Relaxed structures: C2/m As2Te3(100) on P63mc PbI2(0001) [4H polytype]

4 cells of As2Te3(100) on 9 of PbI2(0001), with [010] along [1-100]; the film is strained by +2.6% and −1.6% in the plane and +0.0% along its normal. The learned potential PET-MAD placed the film on the substrate, for up to three pairs of terminations. DFT then relaxed up to 6 Å on each side of the interface, with the rest of the substrate held and the rest of the film rigid, and the same atoms of each slab alone.

The interface (64 As, 72 I, 36 Pb and 96 Te atoms), relaxed in r2SCAN+rVV10:
268
Lattice="0 7.915 0 -20.5637 -3.9575 0 0 0 71.68" pbc="T T F"
I -15.996 -1.323 7.701
I -11.427 -1.323 7.701
I -18.281 2.634 7.701
I -13.711 2.634 7.701
I -9.142 2.634 7.701
I -4.572 2.634 7.701
I -0.002 2.634 7.701
I -6.857 6.591 7.701
I -2.287 6.591 7.701
Pb -18.279 -2.643 9.586
Pb -15.995 1.314 9.586
Pb -11.425 1.314 9.586
Pb -6.855 1.314 9.586
Pb -2.286 1.314 9.586
Pb -13.71 5.272 9.586
Pb -9.14 5.272 9.586
Pb -4.57 5.272 9.586
Pb -0.001 5.272 9.586
I -18.283 -0.005 11.463
I -13.713 -0.005 11.463
I -9.143 -0.005 11.463
I -4.574 -0.005 11.463
I -15.998 3.953 11.463
I -11.428 3.953 11.463
I -6.858 3.953 11.463
I -2.289 3.953 11.463
I -0.004 7.91 11.463
I -18.279 -2.638 14.792
I -13.709 -2.638 14.792
I -15.994 1.319 14.792
I -11.424 1.319 14.792
I -6.855 1.319 14.792
I -2.285 1.319 14.792
I -9.139 5.277 14.792
I -4.57 5.277 14.792
I 0 5.277 14.792
Pb -15.994 -1.319 16.674
Pb -11.424 -1.319 16.674
Pb -6.855 -1.319 16.674
Pb -18.279 2.638 16.674
Pb -13.709 2.638 16.674
Pb -9.139 2.638 16.674
Pb -4.57 2.638 16.674
Pb 0 2.638 16.674
Pb -2.285 6.596 16.674
I -18.279 0 18.555
I -13.709 0 18.555
I -9.139 0 18.555
I -4.57 0 18.555
I 0 0 18.555
I -15.994 3.958 18.555
I -11.424 3.958 18.555
I -6.855 3.957 18.555
I -2.285 3.957 18.555
I -15.994 -1.319 21.853
I -11.424 -1.319 21.853
I -6.855 -1.319 21.853
I -18.279 2.638 21.853
I -13.709 2.638 21.853
I -9.139 2.638 21.853
I -4.57 2.638 21.853
I 0 2.638 21.853
I -2.285 6.596 21.853
Pb -18.279 -2.638 23.735
Pb -13.709 -2.638 23.735
Pb -15.994 1.319 23.735
Pb -11.424 1.319 23.735
Pb -6.855 1.319 23.735
Pb -2.285 1.319 23.735
Pb -9.139 5.277 23.735
Pb -4.57 5.277 23.735
Pb 0 5.277 23.735
I -18.279 0 25.616
I -13.709 0 25.616
I -9.139 0 25.616
I -4.57 0 25.616
I 0 0 25.616
I -15.994 3.958 25.616
I -11.424 3.958 25.616
I -6.855 3.957 25.616
I -2.285 3.957 25.616
I -18.259 -2.588 28.892
I -2.28 1.273 28.928
I -6.802 1.369 28.916
I -13.689 5.176 28.909
I -4.517 5.237 28.917
I -9.138 5.319 28.875
I -0.015 5.307 28.932
I -15.929 1.342 28.957
I -11.455 1.336 28.953
Pb -6.812 -1.31 30.726
Pb -15.931 -1.345 30.767
Pb -11.444 -1.349 30.773
Pb -4.518 2.623 30.843
Pb -0.012 2.638 30.772
Pb -18.258 2.686 30.761
Pb -9.129 2.681 30.759
Pb -13.685 2.624 30.919
Pb -2.286 6.576 30.858
I -18.217 0.016 32.525
I -9.148 0.014 32.515
I -6.805 3.985 32.632
I -13.691 -0.052 32.741
I -4.607 -0.015 32.727
I -0.006 0.016 32.66
I -16.023 3.975 32.735
I -11.352 3.972 32.745
I -2.229 3.94 32.759
Te -18.614 -1.995 35.713
Te -18.613 2.025 35.715
Te -8.338 2.004 35.712
Te -8.338 5.943 35.713
As -20.033 0.015 36.851
As -9.764 0.016 36.87
As -20.051 3.973 36.908
As -9.763 3.972 36.896
Te -5.089 3.974 37.05
Te -15.377 0.017 37.054
Te -5.091 0.016 37.058
Te -15.364 3.973 37.056
As -17.015 -1.965 38.213
As -17.016 1.998 38.213
As -6.735 1.998 38.21
As -6.736 5.95 38.211
Te -12.199 -1.965 38.416
Te -12.2 1.996 38.416
Te -1.918 1.995 38.416
Te -1.919 5.951 38.415
Te -18.925 0.015 39.219
Te -8.646 0.016 39.233
Te -18.92 3.974 39.262
Te -8.637 3.974 39.254
As -14.059 0.015 39.479
As -3.776 0.014 39.475
As -14.054 3.972 39.474
As -3.774 3.972 39.474
Te -15.716 -1.959 40.62
Te -15.715 1.993 40.62
Te -5.435 1.996 40.616
Te -5.434 5.954 40.618
As -10.991 -1.968 40.749
As -10.992 1.991 40.749
As -0.71 1.988 40.749
As -0.711 5.949 40.749
Te -12.4 0.011 41.975
Te -2.118 0.011 41.975
Te -12.4 3.969 41.975
Te -2.118 3.969 41.975
Te -18.247 0.055 42.945
Te -7.965 0.055 42.945
Te -18.247 4.012 42.945
Te -7.965 4.012 42.945
As -19.64 -1.948 44.165
As -19.64 2.009 44.165
As -9.358 2.009 44.165
As -9.358 5.967 44.165
Te -14.832 -1.952 44.348
Te -14.832 2.005 44.348
Te -4.551 2.005 44.348
Te -4.551 5.963 44.348
As -16.523 0.021 45.459
As -6.241 0.021 45.459
As -16.523 3.978 45.459
As -6.241 3.978 45.459
Te -11.626 0.015 45.716
Te -1.344 0.015 45.716
Te -11.626 3.972 45.716
Te -1.344 3.972 45.716
Te -18.427 -1.946 46.508
Te -18.427 2.011 46.508
Te -8.145 2.011 46.508
Te -8.145 5.969 46.508
As -13.522 -1.941 46.77
As -13.522 2.017 46.77
As -3.24 2.017 46.77
As -3.24 5.974 46.77
Te -15.217 0.03 47.877
Te -4.935 0.03 47.877
Te -15.217 3.987 47.877
Te -4.935 3.987 47.877
As -10.405 0.041 48.048
As -0.123 0.041 48.048
As -10.405 3.999 48.048
As -0.123 3.998 48.048
Te -11.793 -1.968 49.28
Te -11.793 1.99 49.28
Te -1.511 1.99 49.28
Te -1.511 5.947 49.28
Te -17.639 -1.924 50.25
Te -17.639 2.034 50.25
Te -7.358 2.034 50.25
Te -7.358 5.991 50.25
As -19.033 0.03 51.471
As -8.751 0.03 51.471
As -19.033 3.988 51.471
As -8.751 3.988 51.471
Te -14.225 0.027 51.654
Te -3.943 0.027 51.654
Te -14.225 3.984 51.654
Te -3.943 3.984 51.654
As -15.916 -1.958 52.764
As -15.916 2 52.764
As -5.634 2 52.764
As -5.634 5.957 52.764
Te -11.019 -1.964 53.021
Te -11.019 1.993 53.021
Te -0.737 1.993 53.021
Te -0.737 5.951 53.021
Te -17.82 0.033 53.813
Te -7.538 0.033 53.813
Te -17.82 3.99 53.813
Te -7.538 3.99 53.813
As -12.915 0.038 54.075
As -2.633 0.038 54.075
As -12.915 3.995 54.075
As -2.633 3.995 54.075
Te -14.61 -1.949 55.182
Te -14.61 2.009 55.182
Te -4.328 2.009 55.182
Te -4.328 5.966 55.182
As -20.079 -1.938 55.353
As -20.079 2.02 55.353
As -9.797 2.02 55.353
As -9.797 5.977 55.353
Te -11.185 0.011 56.585
Te -0.904 0.011 56.585
Te -11.185 3.969 56.585
Te -0.904 3.969 56.585
Te -17.032 0.055 57.556
Te -6.75 0.055 57.556
Te -17.032 4.012 57.556
Te -6.75 4.012 57.556
As -18.426 -1.948 58.776
As -18.426 2.009 58.776
As -8.144 2.009 58.776
As -8.144 5.967 58.776
Te -13.647 -1.943 58.943
Te -13.647 2.015 58.943
Te -3.366 2.015 58.943
Te -3.366 5.972 58.943
As -15.34 0.042 60.08
As -5.058 0.042 60.08
As -15.34 4 60.08
As -5.058 4 60.08
Te -10.479 0.043 60.368
Te -0.198 0.043 60.368
Te -10.479 4.001 60.368
Te -0.198 4.001 60.368
Te -17.213 -1.944 61.108
Te -17.213 2.013 61.108
Te -6.931 2.013 61.108
Te -6.931 5.971 61.108
As -12.4 -1.933 61.371
As -12.4 2.024 61.371
As -2.118 2.024 61.371
As -2.118 5.982 61.371
Te -14.084 0.043 62.513
Te -3.802 0.043 62.513
Te -14.084 4.001 62.513
Te -3.802 4.001 62.513
As -19.645 0.047 62.736
As -9.363 0.047 62.736
As -19.645 4.004 62.736
As -9.363 4.004 62.736
Te -10.752 -1.931 63.946
Te -10.752 2.027 63.946
Te -0.47 2.027 63.946
Te -0.47 5.984 63.946

The strained slab of C2/m As2Te3(100) alone (64 As and 96 Te atoms), relaxed in r2SCAN+rVV10:
160
Lattice="0 7.915 0 -20.5637 -3.9575 0 0 0 43.2" pbc="T T F"
Te -18.599 -1.964 7.469
Te -18.599 1.994 7.469
Te -8.317 1.994 7.469
Te -8.317 5.951 7.469
As -20.011 0.015 8.65
As -20.011 3.972 8.65
As -9.728 3.972 8.65
As -9.728 0.014 8.65
Te -15.331 0.016 8.885
Te -5.049 0.016 8.885
Te -15.331 3.974 8.885
Te -5.049 3.974 8.885
As -16.99 -1.963 10.012
As -16.99 1.995 10.012
As -6.708 1.995 10.012
As -6.708 5.952 10.012
Te -12.174 -1.965 10.246
Te -12.174 1.993 10.246
Te -1.892 1.993 10.246
Te -1.892 5.95 10.246
Te -18.905 0.015 11.022
Te -8.623 0.015 11.022
Te -18.905 3.972 11.022
Te -8.623 3.972 11.022
As -14.03 0.014 11.3
As -3.748 0.014 11.3
As -14.03 3.971 11.3
As -3.748 3.971 11.3
Te -15.713 -1.963 12.422
Te -15.713 1.995 12.422
Te -5.431 1.994 12.422
Te -5.431 5.952 12.422
As -10.962 -1.969 12.575
As -10.962 1.989 12.575
As -0.68 1.989 12.575
As -0.68 5.946 12.575
Te -12.36 0.009 13.811
Te -2.078 0.009 13.811
Te -12.36 3.967 13.811
Te -2.078 3.967 13.811
Te -18.206 0.053 14.781
Te -7.925 0.053 14.781
Te -18.206 4.01 14.781
Te -7.925 4.01 14.781
As -19.6 -1.95 16.001
As -19.6 2.007 16.001
As -9.318 2.007 16.001
As -9.318 5.964 16.001
Te -14.792 -1.954 16.184
Te -14.792 2.003 16.184
Te -4.51 2.003 16.184
Te -4.51 5.961 16.184
As -16.483 0.019 17.295
As -6.201 0.019 17.295
As -16.483 3.976 17.295
As -6.201 3.976 17.295
Te -11.586 0.012 17.552
Te -1.304 0.012 17.552
Te -11.586 3.97 17.552
Te -1.304 3.97 17.552
Te -18.387 -1.948 18.344
Te -18.387 2.009 18.344
Te -8.105 2.009 18.344
Te -8.105 5.967 18.344
As -13.482 -1.943 18.606
As -13.482 2.014 18.606
As -3.2 2.014 18.606
As -3.2 5.972 18.606
Te -15.177 0.028 19.713
Te -4.895 0.028 19.713
Te -15.177 3.985 19.713
Te -4.895 3.985 19.713
As -10.364 0.039 19.884
As -0.083 0.039 19.884
As -10.364 3.996 19.884
As -0.083 3.996 19.884
Te -11.752 -1.97 21.116
Te -11.752 1.988 21.116
Te -1.471 1.988 21.116
Te -1.471 5.945 21.116
Te -17.599 -1.926 22.087
Te -17.599 2.032 22.087
Te -7.317 2.032 22.087
Te -7.317 5.989 22.087
As -18.993 0.028 23.307
As -8.711 0.028 23.307
As -18.993 3.986 23.307
As -8.711 3.986 23.307
Te -14.185 0.024 23.49
Te -3.903 0.024 23.49
Te -14.185 3.982 23.49
Te -3.903 3.982 23.49
As -15.876 -1.96 24.6
As -15.876 1.997 24.6
As -5.594 1.997 24.6
As -5.594 5.955 24.6
Te -10.978 -1.966 24.857
Te -10.978 1.991 24.857
Te -0.697 1.991 24.857
Te -0.697 5.949 24.857
Te -17.779 0.031 25.649
Te -7.497 0.031 25.649
Te -17.779 3.988 25.649
Te -7.497 3.988 25.649
As -12.875 0.036 25.911
As -2.593 0.036 25.911
As -12.875 3.993 25.911
As -2.593 3.993 25.911
Te -14.569 -1.951 27.018
Te -14.569 2.007 27.018
Te -4.288 2.007 27.018
Te -4.288 5.964 27.018
As -20.039 -1.94 27.19
As -20.039 2.018 27.19
As -9.757 2.018 27.19
As -9.757 5.975 27.19
Te -11.145 0.009 28.421
Te -0.864 0.009 28.421
Te -11.145 3.967 28.421
Te -0.864 3.967 28.421
Te -16.992 0.053 29.392
Te -6.71 0.053 29.392
Te -16.992 4.01 29.392
Te -6.71 4.01 29.392
As -18.386 -1.95 30.612
As -18.386 2.007 30.612
As -8.104 2.007 30.612
As -8.104 5.965 30.612
Te -13.607 -1.945 30.779
Te -13.607 2.013 30.779
Te -3.325 2.013 30.779
Te -3.325 5.97 30.779
As -15.3 0.04 31.916
As -5.018 0.04 31.916
As -15.3 3.998 31.916
As -5.018 3.998 31.916
Te -10.439 0.041 32.204
Te -0.157 0.041 32.204
Te -10.439 3.999 32.204
Te -0.157 3.999 32.204
Te -17.172 -1.946 32.944
Te -17.172 2.011 32.944
Te -6.891 2.011 32.944
Te -6.891 5.969 32.944
As -12.359 -1.935 33.207
As -12.359 2.022 33.207
As -2.077 2.022 33.207
As -2.077 5.98 33.207
Te -14.044 0.041 34.349
Te -3.762 0.041 34.349
Te -14.044 3.999 34.349
Te -3.762 3.999 34.349
As -19.605 0.045 34.572
As -9.323 0.045 34.572
As -19.605 4.002 34.572
As -9.323 4.002 34.572
Te -10.712 -1.933 35.782
Te -10.712 2.025 35.782
Te -0.43 2.025 35.782
Te -0.43 5.982 35.782
